Relaxed structures: F-43m AlAs(110) on I-42d CuGaSe2(110)

2 cells of AlAs(110) on 1 of CuGaSe2(110), with [1-12] along [1-11]; the film is strained by −1.3% and −2.6% in the plane and +1.4% along its normal. The learned potential PET-MAD placed the film on the substrate, for up to three pairs of terminations. DFT then relaxed up to 6 Å on each side of the interface, with the rest of the substrate held and the rest of the film rigid, and the same atoms of each slab alone.

The interface (18 Al, 18 As, 12 Cu, 12 Ga and 24 Se atoms), relaxed in r2SCAN+rVV10:
84
Lattice="6.7912 0 0 -2.1829 6.4309 0 0 0 53.76" pbc="T T F"
Se 3.39 2.473 6.603
Se -1.146 5.7 6.944
Ga 3.076 0.388 7.523
Cu 5.298 3.41 7.548
Cu 2.5 3.028 8.745
Ga 6.724 0.004 8.942
Se 0.098 2.423 8.957
Se 2.306 5.522 8.953
Se 3.437 2.401 10.888
Ga -1.067 3.226 10.913
Se -1.071 5.647 10.932
Cu 1.205 6.423 10.898
Cu 0 0 12.891
Se 0.021 2.399 12.907
Ga 2.304 3.215 12.891
Se 2.343 5.639 12.876
Ga 3.396 0 14.869
Se 3.435 2.424 14.884
Cu -1.091 3.215 14.869
Se -1.07 5.615 14.854
Ga 0 0 16.847
Se 0.039 2.424 16.832
Cu 2.304 3.215 16.847
Se 2.326 5.615 16.862
Cu 3.396 0 18.825
Se 3.417 2.399 18.81
Ga -1.091 3.215 18.825
Se -1.052 5.639 18.84
Cu 0 0 20.803
Se 0.021 2.399 20.818
Ga 2.304 3.215 20.803
Se 2.343 5.639 20.788
Ga 3.396 0 22.781
Se 3.435 2.424 22.796
Cu -1.091 3.215 22.781
Se -1.07 5.615 22.765
Ga 4.6 6.425 24.746
Se 0.032 2.421 24.757
Cu 2.296 3.21 24.753
Se 2.323 5.61 24.765
Se 3.402 2.391 26.723
Ga 5.666 3.231 26.723
Se -1.054 5.643 26.727
Cu 1.21 6.427 26.724
Se 0.073 2.341 28.686
Se 2.323 5.613 28.678
Cu 4.603 6.335 28.729
Ga 2.408 3.218 28.788
As -1.048 5.598 30.63
As 3.52 2.305 30.721
Al -1.009 3.217 30.748
Al 1.235 6.29 30.729
As 0.108 2.306 32.711
Al 2.388 3.127 32.741
As 2.423 5.546 32.72
Al -2.06 6.303 32.699
As 3.505 2.318 34.745
Al -0.996 3.114 34.74
As -0.986 5.537 34.748
Al 1.304 6.323 34.744
As 0.102 2.321 36.767
Al 2.393 3.111 36.768
As 2.406 5.537 36.767
Al -2.094 6.327 36.768
As 3.498 2.321 38.799
Al -1.002 3.111 38.799
As -0.989 5.537 38.799
Al 1.302 6.327 38.799
As 0.102 2.321 40.83
Al 2.393 3.111 40.83
As 2.406 5.537 40.83
Al -2.094 6.327 40.83
Al -1.017 3.125 42.833
Al 1.287 6.34 42.833
As 3.474 2.34 42.883
As -1.013 5.556 42.883
As 0.106 2.322 44.854
As 2.41 5.537 44.854
Al 2.407 3.106 44.989
Al -2.08 6.322 44.989
Al 3.126 0.157 46.451
Al 5.43 3.373 46.451
As 3.341 2.437 47.157
As -1.147 5.652 47.157

The strained slab of F-43m AlAs(110) alone (18 Al and 18 As atoms), relaxed in r2SCAN+rVV10:
36
Lattice="6.7912 0 0 -2.1829 6.4309 0 0 0 30.24" pbc="T T F"
As 3.342 2.433 6.753
As -1.145 5.648 6.753
Al 3.138 0.145 7.444
Al 5.443 3.361 7.444
Al 2.409 3.102 8.928
Al -2.078 6.317 8.928
As 0.107 2.318 9.053
As 2.411 5.533 9.053
As 3.474 2.338 11.03
As -1.013 5.554 11.03
Al -1.014 3.121 11.081
Al 1.29 6.337 11.081
As 0.102 2.321 13.087
Al 2.393 3.111 13.087
As 2.406 5.537 13.087
Al -2.094 6.327 13.087
As 3.498 2.321 15.119
Al -1.002 3.111 15.119
As -0.989 5.537 15.119
Al 1.302 6.327 15.119
As 0.102 2.321 17.15
As 2.406 5.537 17.15
Al 2.393 3.111 17.15
Al -2.094 6.327 17.15
As 3.474 2.34 19.203
Al -1.017 3.125 19.152
As -1.013 5.556 19.203
Al 1.287 6.34 19.152
As 0.106 2.322 21.174
As 2.41 5.537 21.174
Al 2.407 3.106 21.309
Al -2.08 6.322 21.309
Al 3.126 0.157 22.771
Al 5.43 3.373 22.771
As 3.341 2.437 23.477
As -1.147 5.652 23.477
